Relaxed structures: P42/mnm CrO2(100) on I-42d AgAlTe2(110)

4 cells of CrO2(100) on 1 of AgAlTe2(110), with [01-2] along [1-11]; the film is strained by +3.2% and +1.7% in the plane and −2.7% along its normal. The learned potential PET-MAD placed the film on the substrate, for up to three pairs of terminations. DFT then relaxed up to 6 Å on each side of the interface, with the rest of the substrate held and the rest of the film rigid, and the same atoms of each slab alone.

The interface (9 Ag, 9 Al, 24 Cr, 48 O and 18 Te atoms), relaxed in r2SCAN+rVV10:
108
Lattice="7.5008 0 0 -2.1458 7.1874 0 0 0 46.08" pbc="T T F"
Te 0.201 2.845 6.724
Te 2.62 6.291 7.371
Ag 7.16 0.499 7.992
Al 2.142 3.804 7.986
Ag -0.656 3.458 9.273
Al 3.734 0.082 9.55
Te 3.977 2.705 9.461
Te -0.849 6.293 9.697
Te 2.865 6.362 11.685
Al 0 0 11.776
Ag 2.677 3.594 11.776
Te 0.079 2.622 11.867
Te -0.994 6.216 13.926
Ag 3.75 0 14.017
Al -1.073 3.594 14.017
Te 3.938 2.768 14.107
Te 0.187 2.768 16.166
Ag 0 0 16.257
Al 2.677 3.594 16.257
Te 2.756 6.216 16.348
Te 3.829 2.622 18.407
Al 3.75 0 18.498
Ag -1.073 3.594 18.498
Te -0.886 6.362 18.589
Te 2.872 6.296 20.617
Ag 2.601 3.507 20.74
Al 5.356 7.159 20.745
Te -0.014 2.596 20.877
Te -0.891 6.193 22.833
Ag 3.968 0.029 22.985
Al 6.341 3.583 23.047
Te 3.851 2.791 23.108
Ag 4.742 7.084 24.579
Te 0.033 2.574 25.12
Al 2.475 3.622 25.177
Te 2.306 6.188 25.462
O 2.633 3.192 26.85
O -0.041 5.199 26.949
O 5.266 6.802 26.921
O 4.811 1.571 26.956
Cr 5.681 0.064 27.839
Cr 0.824 3.651 27.872
Cr -1.417 5.623 27.869
Cr 3.419 1.916 27.983
O 1.555 1.977 28.59
O -0.943 3.822 28.598
O 4.221 5.573 28.604
O 3.92 0.248 28.655
O 6.525 1.17 29.095
O 1.689 4.755 29.091
O -0.722 6.547 29.142
O 4.104 2.938 29.154
Cr 0.736 0.994 29.996
Cr 5.867 2.763 30.001
Cr 3.413 4.592 29.985
Cr 1.021 6.339 30.024
O 2.464 0.762 30.826
O 0.077 2.575 30.798
O 5.148 4.359 30.816
O 2.738 6.162 30.807
O 5.026 1.663 31.262
O 2.603 3.467 31.262
O 0.194 5.249 31.272
O 5.276 7.06 31.262
Cr 5.715 0.086 32.127
Cr 3.294 1.872 32.12
Cr 0.897 3.676 32.136
Cr -1.537 5.461 32.123
O 3.98 0.274 32.959
O 1.569 2.07 32.959
O -0.843 3.867 32.959
O 4.246 5.664 32.959
O 6.525 1.172 33.41
O 4.113 2.969 33.41
O 1.702 4.766 33.41
O -0.71 6.562 33.41
Cr 0.758 0.983 34.256
Cr 5.847 2.78 34.256
Cr 3.436 4.577 34.256
Cr 1.024 6.373 34.256
O 2.493 0.794 35.103
O 0.081 2.591 35.103
O 5.17 4.388 35.103
O 2.759 6.184 35.103
O 5.037 1.692 35.554
O 2.626 3.489 35.554
O 0.214 5.286 35.554
O 5.303 7.083 35.554
Cr 5.715 0.085 36.4
Cr 3.303 1.881 36.4
Cr 0.891 3.678 36.4
Cr -1.52 5.475 36.4
O 3.98 0.274 37.246
O 1.569 2.07 37.246
O -0.843 3.867 37.246
O 4.246 5.664 37.246
O 6.525 1.172 37.697
O 4.113 2.969 37.697
O 1.702 4.766 37.697
O -0.71 6.562 37.697
Cr 0.758 0.983 38.544
Cr 5.847 2.78 38.544
Cr 3.436 4.577 38.544
Cr 1.024 6.373 38.544
O 2.493 0.794 39.39
O 0.081 2.591 39.39
O 5.17 4.388 39.39
O 2.759 6.184 39.39

The strained slab of P42/mnm CrO2(100) alone (24 Cr and 48 O atoms), relaxed in r2SCAN+rVV10:
72
Lattice="7.5008 0 0 -2.1458 7.1874 0 0 0 25.6" pbc="T T F"
O 4.681 1.431 6.539
O 2.426 3.101 6.543
O -0.143 5.025 6.539
O 5.102 6.695 6.545
Cr 3.323 1.953 7.403
Cr -1.501 5.546 7.403
Cr 0.784 3.58 7.566
Cr 3.461 7.175 7.566
O 3.81 0.127 8.235
O 1.429 1.901 8.238
O -1.012 3.72 8.236
O 4.107 5.496 8.236
O 6.422 1.083 8.724
O 4.007 2.874 8.72
O 1.599 4.676 8.723
O -0.816 6.468 8.72
Cr 0.658 0.903 9.615
Cr 5.753 2.692 9.617
Cr 3.335 4.497 9.615
Cr 0.93 6.286 9.617
O 2.372 0.681 10.437
O -0.033 2.486 10.425
O 5.049 4.274 10.437
O 2.644 6.079 10.425
O 4.922 1.59 10.879
O 2.512 3.388 10.878
O 0.099 5.183 10.878
O 5.189 6.981 10.879
Cr 5.618 0.005 11.747
Cr 3.202 1.797 11.74
Cr 0.794 3.599 11.747
Cr 5.879 5.391 11.74
O 3.885 0.197 12.574
O 1.473 1.994 12.574
O -0.939 3.791 12.574
O 4.151 5.588 12.574
O 6.429 1.096 13.026
O 4.018 2.893 13.026
O 1.606 4.689 13.026
O -0.806 6.486 13.026
Cr 0.663 0.907 13.872
Cr 5.752 2.703 13.872
Cr 3.34 4.5 13.872
Cr 0.929 6.297 13.872
O 2.397 0.718 14.718
O -0.015 2.514 14.718
O 5.075 4.311 14.718
O 2.663 6.108 14.718
O 4.942 1.616 15.169
O 2.53 3.413 15.169
O 0.118 5.21 15.169
O 5.208 7.006 15.169
Cr 5.619 0.008 16.015
Cr 3.207 1.805 16.015
Cr 0.796 3.602 16.015
Cr 5.885 5.399 16.015
O 3.885 0.197 16.862
O 1.473 1.994 16.862
O -0.939 3.791 16.862
O 4.151 5.588 16.862
O 6.429 1.096 17.313
O 4.018 2.893 17.313
O 1.606 4.689 17.313
O -0.806 6.486 17.313
Cr 0.663 0.907 18.159
Cr 5.752 2.703 18.159
Cr 3.34 4.5 18.159
Cr 0.929 6.297 18.159
O 2.397 0.718 19.005
O -0.015 2.514 19.005
O 5.075 4.311 19.005
O 2.663 6.108 19.005
